Relaxed structures from a DFT study of Zn at the coincidence interface of Cu(111) with N-terminated TiN(111)

They can include metastable forms and reference structures, such as a clean host or a free molecule. Learned potentials proposed many of the starting structures, and made any amorphous part.

A slab (Cu84N36Ti27Zn), relaxed in r2SCAN with the first 30 atoms held:
148
Lattice="7.5849 4.3791 0 -7.5849 4.3791 0 0 0 34.14" pbc="T T F"
Ti -0.851 1.46 12.562
Ti -3.37 2.925 12.562
Ti 1.687 2.925 12.562
Ti -5.908 4.39 12.562
Ti -0.851 4.39 12.562
Ti 4.206 4.39 12.562
Ti -3.38 5.839 12.562
Ti 1.677 5.839 12.562
Ti -0.842 7.304 12.562
N -5.062 2.925 13.506
N -0.005 2.925 13.506
N 5.052 2.925 13.506
N -0.005 0.006 13.638
N -2.534 1.465 13.649
N 2.523 1.465 13.649
N -2.534 4.385 13.638
N 2.523 4.385 13.638
N -0.005 5.844 13.649
Cu -1.256 0.756 15.253
Cu -2.558 2.927 15.253
Cu 2.499 2.927 15.253
Cu -6.316 5.093 15.253
Cu -3.784 5.134 15.253
Cu -1.259 5.093 15.253
Cu 1.273 5.135 15.253
Cu 3.798 5.093 15.253
Cu -0.029 7.306 15.253
Cu -5.062 2.925 15.401
Cu -0.005 2.925 15.401
Cu 5.052 2.925 15.401
Zn -4.218 4.386 5.272
N -0.002 0.005 6.481
N -2.535 1.468 6.481
N -0.008 2.919 6.476
N 5.05 2.921 6.481
N -5.025 2.988 6.46
N -2.605 4.384 6.46
N 2.529 4.384 6.475
N -5.026 5.782 6.459
N -0.008 5.849 6.476
Ti 0.834 1.463 7.303
Ti -1.69 2.92 7.303
Ti 3.369 2.927 7.303
Ti 0.838 4.384 7.308
Ti 5.895 4.384 7.325
Ti -1.69 5.848 7.303
Ti 3.369 5.841 7.303
Ti 0.834 7.305 7.302
Ti -4.219 4.383 7.721
N -0.847 1.466 8.806
N -3.369 2.915 8.829
N 1.685 2.918 8.805
N -5.916 4.386 8.83
N -0.856 4.385 8.805
N 4.206 4.386 8.806
N -3.371 5.853 8.83
N 1.684 5.85 8.805
N -0.845 7.302 8.805
Ti 0.004 0.004 9.993
Ti -2.538 1.472 9.993
Ti 2.514 1.483 10.048
Ti -0.002 2.928 9.984
Ti 5.047 2.916 9.995
Ti -2.512 4.385 10.047
Ti 2.519 4.384 9.982
Ti -0.002 5.839 9.983
Ti 2.514 7.286 10.047
N 0.829 1.466 11.24
N -1.684 2.917 11.24
N 3.369 2.934 11.24
N 0.838 4.383 11.226
N 5.894 4.384 11.234
N 3.369 5.835 11.241
N -1.683 5.851 11.24
N 0.83 7.3 11.24
N -4.219 4.384 11.251
Cu -0.005 0.008 17.308
Cu -2.533 4.387 17.307
Cu 2.524 4.387 17.307
Cu -1.281 2.198 17.353
Cu 1.266 2.187 17.354
Cu 3.776 2.198 17.353
Cu -5.054 4.398 17.353
Cu 0.003 4.398 17.353
Cu 5.059 4.398 17.352
Cu -1.263 6.566 17.354
Cu 1.247 6.577 17.354
Cu 3.794 6.566 17.354
Cu -2.533 1.47 19.422
Cu -0.006 1.465 19.408
Cu 2.524 1.47 19.423
Cu -6.328 3.662 19.407
Cu -3.792 3.661 19.407
Cu -1.272 3.662 19.407
Cu 1.265 3.661 19.407
Cu 3.785 3.662 19.407
Cu 6.321 3.661 19.407
Cu -2.534 5.844 19.408
Cu -0.004 5.849 19.423
Cu 2.523 5.844 19.408
Cu -1.265 0.742 21.479
Cu 1.261 0.742 21.48
Cu -5.058 2.932 21.47
Cu -2.53 2.933 21.479
Cu -0.002 2.933 21.47
Cu 2.526 2.933 21.479
Cu 5.055 2.932 21.47
Cu -3.794 5.121 21.48
Cu -1.267 5.121 21.48
Cu 1.263 5.121 21.479
Cu 3.789 5.121 21.48
Cu -0.002 7.312 21.479
Cu -0.002 0.013 23.544
Cu -3.795 2.204 23.542
Cu -1.265 2.204 23.542
Cu 1.262 2.204 23.542
Cu 3.791 2.204 23.542
Cu -5.059 4.392 23.542
Cu -2.53 4.392 23.543
Cu -0.002 4.392 23.542
Cu 2.526 4.393 23.543
Cu 5.055 4.392 23.542
Cu -1.267 6.583 23.542
Cu 1.263 6.583 23.541
Cu -2.527 1.476 25.601
Cu 0.001 1.476 25.602
Cu 2.529 1.476 25.601
Cu -6.32 3.666 25.602
Cu -3.792 3.665 25.602
Cu -1.263 3.666 25.602
Cu 1.265 3.665 25.602
Cu 3.793 3.666 25.602
Cu 6.321 3.666 25.602
Cu -2.527 5.855 25.602
Cu 0.001 5.856 25.601
Cu 2.529 5.855 25.602
Cu -1.265 0.745 27.643
Cu 1.264 0.745 27.643
Cu -5.057 2.935 27.643
Cu -2.529 2.935 27.643
Cu 0 2.935 27.643
Cu 2.528 2.935 27.643
Cu 5.056 2.935 27.643
Cu -3.793 5.125 27.643
Cu -1.265 5.125 27.643
Cu 1.263 5.125 27.643
Cu 3.792 5.125 27.643
Cu -0.001 7.314 27.643

A slab (Cu83N36Ti27Zn), relaxed in r2SCAN with the first 30 atoms held:
147
Lattice="7.5849 4.3791 0 -7.5849 4.3791 0 0 0 34.14" pbc="T T F"
Ti -0.851 1.46 12.562
Ti -3.37 2.925 12.562
Ti 1.687 2.925 12.562
Ti -5.908 4.39 12.562
Ti -0.851 4.39 12.562
Ti 4.206 4.39 12.562
Ti -3.38 5.839 12.562
Ti 1.677 5.839 12.562
Ti -0.842 7.304 12.562
N -5.062 2.925 13.506
N -0.005 2.925 13.506
N 5.052 2.925 13.506
N -0.005 0.006 13.638
N -2.534 1.465 13.649
N 2.523 1.465 13.649
N -2.534 4.385 13.638
N 2.523 4.385 13.638
N -0.005 5.844 13.649
Cu -1.256 0.756 15.253
Cu -2.558 2.927 15.253
Cu 2.499 2.927 15.253
Cu -6.316 5.093 15.253
Cu -3.784 5.134 15.253
Cu -1.259 5.093 15.253
Cu 1.273 5.135 15.253
Cu 3.798 5.093 15.253
Cu -0.029 7.306 15.253
Cu -5.062 2.925 15.401
Cu -0.005 2.925 15.401
Cu 5.052 2.925 15.401
N -0.005 0.006 6.501
N -2.534 1.466 6.501
N 2.523 1.466 6.501
N -5.062 2.925 6.501
N -0.005 2.925 6.501
N 5.051 2.925 6.501
N -2.534 4.385 6.501
N 2.523 4.385 6.501
N -0.005 5.845 6.501
Ti 0.837 1.466 7.309
Ti -1.691 2.925 7.309
Ti 3.366 2.925 7.309
Ti -4.219 4.385 7.309
Ti 0.837 4.385 7.309
Ti 5.894 4.385 7.309
Ti -1.691 5.845 7.309
Ti 3.366 5.845 7.309
Ti 0.837 7.305 7.309
N -0.848 1.465 8.846
N -3.375 2.925 8.846
N 1.681 2.925 8.846
N -5.905 4.385 8.846
N -0.848 4.385 8.846
N 4.208 4.385 8.846
N -3.377 5.844 8.846
N 1.68 5.844 8.846
N -0.847 7.304 8.846
Ti -0.005 0.004 9.992
Ti -2.533 1.464 9.992
Ti 2.524 1.464 9.992
Ti -5.061 2.924 9.993
Ti -0.005 2.924 9.993
Ti 5.052 2.924 9.993
Ti -2.533 4.384 9.992
Ti 2.524 4.384 9.992
Ti -0.004 5.843 9.992
N 0.838 1.465 11.237
N -1.69 2.924 11.236
N 3.366 2.924 11.236
N -4.219 4.384 11.236
N 0.838 4.384 11.236
N 5.894 4.384 11.236
N -1.69 5.844 11.237
N 3.367 5.844 11.237
N 0.838 7.303 11.236
Cu -0.004 0.005 17.308
Cu -2.533 4.385 17.308
Cu 2.524 4.385 17.307
Cu -1.281 2.196 17.354
Cu 1.265 2.184 17.354
Cu 3.775 2.196 17.353
Cu -5.054 4.395 17.354
Cu 0.003 4.396 17.353
Cu 5.059 4.396 17.354
Cu -1.263 6.563 17.354
Cu 1.247 6.575 17.354
Cu 3.793 6.563 17.354
Cu -2.532 1.466 19.422
Cu -0.006 1.46 19.408
Cu 2.523 1.465 19.422
Cu -6.328 3.656 19.408
Cu -3.792 3.656 19.407
Cu -1.272 3.658 19.407
Cu 1.265 3.656 19.406
Cu 3.785 3.658 19.407
Cu 6.321 3.656 19.408
Cu -2.535 5.84 19.408
Cu -0.005 5.844 19.422
Cu 2.523 5.839 19.408
Cu -1.265 0.735 21.48
Cu 1.26 0.731 21.479
Cu -5.059 2.924 21.472
Cu -2.53 2.927 21.48
Cu -0.002 2.926 21.47
Cu 2.525 2.926 21.478
Cu 5.053 2.926 21.472
Cu -3.796 5.114 21.48
Cu -1.271 5.116 21.478
Cu 1.262 5.114 21.479
Cu 3.791 5.116 21.479
Cu -0.003 7.304 21.48
Cu -3.796 2.195 23.545
Cu -1.269 2.194 23.545
Cu 1.258 2.185 23.537
Cu 3.788 2.193 23.545
Cu -5.062 4.379 23.545
Cu -2.537 4.384 23.546
Cu -0.013 4.387 23.537
Cu 2.53 4.387 23.537
Cu 5.054 4.384 23.545
Cu 7.579 4.379 23.546
Cu -1.274 6.574 23.545
Cu 1.259 6.573 23.545
Cu -2.531 1.464 25.609
Cu -0.009 1.454 25.611
Cu -6.323 3.656 25.61
Cu -3.795 3.655 25.609
Cu -1.279 3.654 25.611
Zn 1.262 3.655 25.615
Cu 3.803 3.654 25.611
Cu 6.319 3.654 25.609
Cu -5.052 5.834 25.61
Cu -2.53 5.843 25.61
Cu -0.008 5.855 25.61
Cu 2.532 5.855 25.611
Cu 1.261 0.736 27.657
Cu -5.06 2.927 27.654
Cu -2.535 2.921 27.654
Cu -0.009 2.92 27.677
Cu 2.531 2.92 27.677
Cu 5.057 2.921 27.654
Cu -3.792 5.111 27.654
Cu -1.265 5.112 27.657
Cu 1.261 5.12 27.677
Cu 3.787 5.111 27.656
Cu 6.314 5.111 27.654
Cu -0.003 7.307 27.655
